Relaxed surfaces of LaVGe3 (P63/mmc)

Miller indices refer to the conventional cell with roughly a = 6.2 Å, c = 5.6 Å. A slab's termination, or an adsorbate's site, needn't be the most stable one. Unless it was free, the lattice is the bulk crystal's, which may come from another functional.

A (10-10) slab (18 Ge, 6 La and 6 V atoms), relaxed in PBEsol:
30
Lattice="5.5743 0 0 0 6.2276 0 0 0 30.604" pbc="T T F"
Ge 1.394 0 7.804
La 1.394 3.114 8.283
Ge 4.181 1.787 8.756
Ge 4.181 4.441 8.756
V 2.798 0 9.911
V 5.564 0 9.911
Ge 1.394 1.788 10.992
Ge 1.394 4.44 10.992
La 4.181 3.114 11.681
Ge 4.181 0 11.988
Ge 1.394 3.114 13.213
La 1.394 0 13.53
Ge 4.181 1.314 14.244
Ge 4.181 4.914 14.244
V 0 3.114 15.302
V 2.787 3.114 15.302
Ge 1.394 1.314 16.36
Ge 1.394 4.914 16.36
La 4.181 0 17.074
Ge 4.181 3.114 17.391
Ge 1.394 0 18.616
La 1.394 3.114 18.923
Ge 4.181 1.788 19.612
Ge 4.181 4.44 19.612
V 0.01 0 20.693
V 2.777 0 20.693
Ge 1.394 1.787 21.848
Ge 1.394 4.441 21.848
La 4.181 3.114 22.321
Ge 4.181 0 22.8

A (21-30) slab (36 Ge, 12 La and 12 V atoms), relaxed in PBEsol:
60
Lattice="5.5743 0 0 0 16.4767 0 0 0 29.7797" pbc="T T F"
Ge 1.394 0.603 7.962
Ge 4.181 15.425 8.268
Ge 4.181 2.125 9.368
La 1.394 3.477 9.381
Ge 1.394 6.525 9.878
V 2.794 0.139 10.002
V 5.568 0.139 10.002
Ge 1.394 14.555 10.146
Ge 4.181 4.524 10.266
La 4.181 13.159 10.539
La 1.394 9.339 11.201
Ge 4.181 7.848 11.33
Ge 1.394 1.41 11.582
Ge 1.394 12.454 11.634
V 2.8 5.831 11.882
V 5.561 5.831 11.882
Ge 4.181 10.399 11.95
Ge 4.181 15.864 11.902
Ge 1.394 3.834 12.404
La 4.181 2.377 12.615
La 1.394 15.29 13.213
Ge 1.394 7.225 13.399
Ge 4.181 13.838 13.505
V 2.788 11.752 13.686
V 5.573 11.752 13.686
Ge 4.181 5.18 13.86
Ge 1.394 1.858 14.12
Ge 1.394 9.722 14.187
La 4.181 8.24 14.434
Ge 4.181 16.333 14.458
La 1.394 4.706 15.346
Ge 1.394 13.09 15.321
Ge 4.181 3.224 15.593
Ge 4.181 11.088 15.66
Ge 1.394 7.766 15.92
V 0.001 1.194 16.094
V 2.786 1.194 16.094
Ge 1.394 15.584 16.275
Ge 4.181 5.722 16.381
La 4.181 14.132 16.567
La 1.394 10.569 17.165
Ge 4.181 9.112 17.376
Ge 1.394 2.547 17.83
V 0.013 7.115 17.897
V 2.774 7.115 17.897
Ge 1.394 13.559 17.877
Ge 4.181 0.492 18.146
Ge 4.181 11.536 18.197
Ge 1.394 5.098 18.45
La 4.181 3.607 18.579
La 1.394 16.263 19.241
Ge 1.394 8.422 19.514
Ge 4.181 14.868 19.634
V 0.007 12.807 19.778
V 2.781 12.807 19.778
Ge 4.181 6.421 19.902
La 4.181 9.469 20.399
Ge 1.394 10.821 20.411
Ge 1.394 13.998 21.512
Ge 4.181 12.343 21.818

A (11-20) slab (24 Ge, 8 La and 8 V atoms), relaxed in PBEsol:
40
Lattice="5.5743 0 0 0 10.7866 0 0 0 28.5992" pbc="T T F"
Ge 4.181 4.519 7.897
Ge 1.394 6.268 7.897
Ge 1.394 3.343 9.606
Ge 4.181 7.444 9.606
La 4.181 1.909 9.754
V 0 5.393 9.792
V 2.787 5.393 9.792
La 1.394 8.878 9.754
Ge 1.394 1.053 10.738
Ge 4.181 9.733 10.738
Ge 4.181 4.351 11.545
Ge 1.394 6.435 11.545
V 0 0 12.637
V 2.787 0 12.637
Ge 4.181 2.085 12.784
La 1.394 3.58 12.752
La 4.181 7.207 12.752
Ge 1.394 8.701 12.784
Ge 4.181 4.366 14.135
Ge 1.394 6.421 14.135
Ge 1.394 1.028 14.464
Ge 4.181 9.759 14.464
La 4.181 1.813 15.848
Ge 1.394 3.308 15.816
Ge 4.181 7.479 15.816
La 1.394 8.973 15.848
V 0 5.393 15.962
V 2.787 5.393 15.962
Ge 1.394 1.042 17.055
Ge 4.181 9.744 17.055
Ge 4.181 4.34 17.862
Ge 1.394 6.447 17.862
V 0 0 18.808
V 2.787 0 18.808
La 1.394 3.485 18.845
La 4.181 7.302 18.845
Ge 4.181 2.05 18.993
Ge 1.394 8.736 18.993
Ge 1.394 0.874 20.703
Ge 4.181 9.912 20.703

A (30-31) slab (36 Ge, 12 La and 12 V atoms), relaxed in PBEsol with the first 25 atoms held:
60
Lattice="6.2276 0 0 3.1138 17.571 0 0 0 25.7551" pbc="T T F"
Ge 1.809 6.311 10.953
Ge 4.419 6.311 10.953
Ge 6.228 3.338 11.091
V 6.228 10.61 11.242
Ge 3.114 0.312 11.393
Ge 4.419 14.91 11.531
Ge 8.037 14.91 11.531
La 6.228 0.223 11.67
V 6.228 13.263 12.097
La 3.114 8.732 12.525
Ge 4.419 11.616 12.664
Ge 8.037 11.616 12.664
Ge 6.228 8.643 12.802
V 6.228 15.916 12.953
Ge 3.114 5.617 13.104
Ge 1.305 2.644 13.242
Ge 4.923 2.644 13.242
La 6.228 5.528 13.381
V 3.114 0.997 13.808
La 3.114 14.037 14.236
Ge 4.419 16.921 14.375
Ge 8.037 16.921 14.375
Ge 6.228 13.948 14.513
V 3.114 3.65 14.664
Ge 3.114 10.922 14.815
Ge 6.228 7.587 8.047
V 6.228 0.103 8.134
Ge 1.845 4.188 8.142
Ge 4.383 4.188 8.142
La 3.114 7.151 8.391
V 6.228 2.619 8.771
Ge 1.893 1.071 9.117
Ge 4.335 1.071 9.117
Ge 3.114 15.488 9.25
La 6.228 15.652 9.274
V 6.228 5.352 9.466
Ge 4.651 9.59 9.539
Ge 7.804 9.59 9.539
Ge 6.228 12.573 9.654
La 3.114 12.344 10.02
V 6.228 7.901 10.525
La 3.114 3.397 10.906
Ge 4.918 8.013 14.938
Ge 7.537 8.013 14.938
La 6.228 10.889 15.01
V 3.114 6.385 15.369
La 6.228 1.924 15.885
Ge 3.114 1.709 16.256
Ge 1.524 4.698 16.344
Ge 4.704 4.698 16.344
V 3.114 8.94 16.432
Ge 3.114 16.146 16.559
La 6.228 16.227 16.629
Ge 4.858 13.372 16.83
Ge 7.597 13.372 16.83
V 3.114 11.568 17.107
La 6.228 7.16 17.498
Ge 3.114 6.72 17.843
Ge 4.965 10.12 17.783
Ge 7.49 10.12 17.783
